Relaxed structures from a DFT study of gaseous B(SiH3)2; name: bis(silyl)boron

They can include metastable forms and fragments. An ion may have rearranged or come apart. Learned potentials proposed many of the starting structures.

The neutral form of B(SiH3)2 (1 B, 6 H and 2 Si atoms, doublet), relaxed in ωB97X-D3(BJ):
9
pbc="F F F"
B -0.001 0.02 -0.016
Si 1.53 -0.735 -0.99
H 2.708 -0.134 -0.305
H 1.63 -2.215 -0.905
H 1.57 -0.36 -2.428
Si -1.53 0.736 0.989
H -1.635 2.217 0.948
H -1.564 0.319 2.416
H -2.709 0.151 0.291

The cation of B(SiH3)2 (1 B, 6 H and 2 Si atoms, charge +1, singlet), relaxed in ωB97X-D3(BJ):
9
pbc="F F F"
B 0 0 -0.001
Si 1.621 -0.732 -0.979
H 2.753 -0.023 -0.348
H 1.571 -2.182 -0.702
H 1.374 -0.365 -2.389
Si -1.621 0.732 0.979
H -1.434 2.196 0.919
H -1.502 0.15 2.331
H -2.761 0.224 0.188

The anion of B(SiH3)2 (1 B, 6 H and 2 Si atoms, charge -1, triplet), relaxed in ωB97X-D3(BJ):
9
pbc="F F F"
B -0.002 0.014 -0.018
Si 1.389 -0.958 -0.906
H 0.993 -2.274 -1.536
H 2.067 -0.254 -2.06
H 2.572 -1.365 -0.056
Si -1.39 0.961 0.902
H -1.709 2.347 0.39
H -1.164 1.219 2.375
H -2.755 0.311 0.908
